Relaxed structures: Fm-3m Au(100) on Pnma SrHfO3(010)

4 cells of Au(100) on 1 of SrHfO3(010), with [01-1] along [001]; the film is strained by −0.6% and −0.9% in the plane and +1.2% along its normal. The learned potential PET-MAD placed the film on the substrate, for up to three pairs of terminations. DFT then relaxed up to 6 Å on each side of the interface, with the rest of the substrate held and the rest of the film rigid, and the same atoms of each slab alone.

The interface (Au24Hf10O30Sr10), relaxed in r2SCAN+rVV10:
74
Lattice="5.7614 0 0 0 5.779 0 0 0 44.8" pbc="T T F"
O 3.241 2.734 6.822
O 5.402 5.622 6.821
Sr 2.999 0.218 6.961
Sr 5.648 3.11 6.965
O 1.177 1.712 8.583
O 1.706 4.602 8.584
Hf 0.015 0.022 8.817
Hf 2.866 2.91 8.817
O 4.068 1.192 9.104
O 4.577 4.08 9.105
O 0.386 0.096 10.9
Sr 5.743 2.741 10.917
O 2.497 2.986 10.9
Sr 2.902 5.629 10.915
O 4.139 1.263 12.64
O 4.503 4.152 12.64
Hf 0 0 12.931
Hf 2.881 2.889 12.931
O 1.258 1.627 13.223
O 1.622 4.516 13.223
Sr 2.851 0.141 14.968
O 3.273 2.81 14.968
Sr 0.03 3.031 14.968
O 5.369 5.7 14.968
O 1.258 1.627 16.713
O 1.622 4.516 16.713
Hf 0 0 17.004
Hf 2.881 2.889 17.004
O 4.139 1.263 17.296
O 4.503 4.152 17.296
O 0.393 0.079 19.041
Sr 5.731 2.748 19.041
O 2.488 2.969 19.041
Sr 2.91 5.638 19.041
O 4.127 1.251 20.8
O 4.515 4.141 20.797
Hf 2.868 2.88 21.068
Hf 0.013 5.769 21.067
O 1.233 1.653 21.347
O 1.648 4.543 21.344
O 3.239 2.861 23.116
O 5.403 5.741 23.116
Sr 2.883 0.068 23.16
Sr 5.759 2.96 23.162
O 1.415 1.48 24.727
O 1.467 4.37 24.73
Hf 0.02 0.017 25.085
Hf 2.861 2.906 25.085
O 4.296 1.429 25.226
O 4.348 4.317 25.232
Au 1.44 1.445 27.609
Au 4.32 1.439 27.589
Au 1.445 4.335 27.609
Au 4.327 4.328 27.59
Au 2.896 2.888 29.649
Au 5.75 5.778 29.649
Au 5.75 2.888 29.657
Au 2.895 5.777 29.657
Au 1.441 1.443 31.71
Au 4.321 1.443 31.738
Au 1.44 4.332 31.71
Au 4.321 4.332 31.739
Au 2.879 2.885 33.785
Au 5.76 2.885 33.785
Au 2.879 5.775 33.785
Au 5.76 5.775 33.785
Au 1.434 1.43 35.88
Au 4.314 1.43 35.88
Au 1.434 4.32 35.88
Au 4.314 4.32 35.88
Au 2.876 2.876 37.949
Au 5.756 2.876 37.949
Au 2.876 5.766 37.949
Au 5.756 5.766 37.949

The strained slab of Fm-3m Au(100) alone (Au24), relaxed in r2SCAN+rVV10:
24
Lattice="5.7614 0 0 0 5.779 0 0 0 24" pbc="T T F"
Au 1.442 1.439 6.893
Au 4.322 1.439 6.893
Au 1.442 4.328 6.894
Au 4.322 4.329 6.893
Au 2.88 2.883 8.927
Au 5.761 2.883 8.927
Au 0 5.773 8.927
Au 2.88 5.773 8.926
Au 1.437 1.438 10.99
Au 4.318 1.438 10.99
Au 1.437 4.327 10.99
Au 4.318 4.328 10.99
Au 2.875 2.881 13.043
Au 5.756 2.881 13.043
Au 2.875 5.771 13.043
Au 5.756 5.771 13.043
Au 1.429 1.426 15.138
Au 4.31 1.426 15.138
Au 1.429 4.315 15.138
Au 4.31 4.315 15.138
Au 2.871 2.872 17.208
Au 5.752 2.872 17.208
Au 2.871 5.761 17.208
Au 5.752 5.761 17.208

The interface (Au24Hf10O30Sr10), relaxed in r2SCAN+rVV10:
74
Lattice="5.7614 0 0 0 5.779 0 0 0 44.8" pbc="T T F"
O 4.234 1.351 6.568
O 4.414 4.239 6.561
Hf 5.706 0.008 6.817
Hf 2.937 2.899 6.817
O 1.383 1.493 6.998
O 1.503 4.384 6.999
Sr 2.836 0.076 8.63
Sr 0.044 2.965 8.627
O 3.25 2.837 8.756
O 5.396 5.722 8.755
O 1.238 1.646 10.497
O 1.643 4.537 10.5
Hf 2.87 2.878 10.802
Hf 0.008 5.767 10.802
O 4.139 1.263 11.08
O 4.503 4.152 11.08
O 0.393 0.079 12.825
Sr 5.731 2.748 12.825
O 2.488 2.969 12.825
Sr 2.91 5.638 12.825
O 4.139 1.263 14.571
O 4.503 4.152 14.571
Hf 0 0 14.862
Hf 2.881 2.889 14.862
O 1.258 1.627 15.153
O 1.622 4.516 15.153
Sr 2.851 0.141 16.898
O 3.273 2.81 16.898
Sr 0.03 3.031 16.898
O 5.369 5.7 16.898
O 1.258 1.627 18.644
O 1.622 4.516 18.644
Hf 0 0 18.935
Hf 2.881 2.889 18.935
O 4.139 1.263 19.226
O 4.503 4.152 19.226
O 0.378 0.083 20.973
Sr 5.738 2.743 20.959
O 2.504 2.971 20.974
Sr 2.905 5.632 20.96
O 4.093 1.218 22.767
O 4.551 4.108 22.766
Hf 0.016 0.016 23.035
Hf 2.867 2.905 23.034
O 1.194 1.697 23.246
O 1.69 4.587 23.245
Sr 2.957 0.186 24.905
Sr 5.687 3.075 24.905
O 3.196 2.76 25.056
O 5.451 5.65 25.055
Au 2.937 2.659 27.5
Au 5.758 5.546 27.501
Au 0.073 2.628 27.866
Au 2.862 5.52 27.869
Au 1.469 1.185 29.795
Au 4.344 1.188 29.763
Au 1.466 4.074 29.794
Au 4.352 4.077 29.762
Au 2.913 2.627 31.826
Au 0.023 5.516 31.826
Au 0.025 2.626 31.855
Au 2.912 5.515 31.855
Au 1.468 1.178 33.9
Au 4.348 1.178 33.9
Au 1.468 4.068 33.9
Au 4.348 4.068 33.9
Au 0.022 2.612 35.995
Au 2.903 2.612 35.995
Au 0.022 5.502 35.995
Au 2.903 5.502 35.995
Au 1.464 1.169 38.065
Au 4.345 1.169 38.065
Au 1.464 4.058 38.065
Au 4.345 4.058 38.065
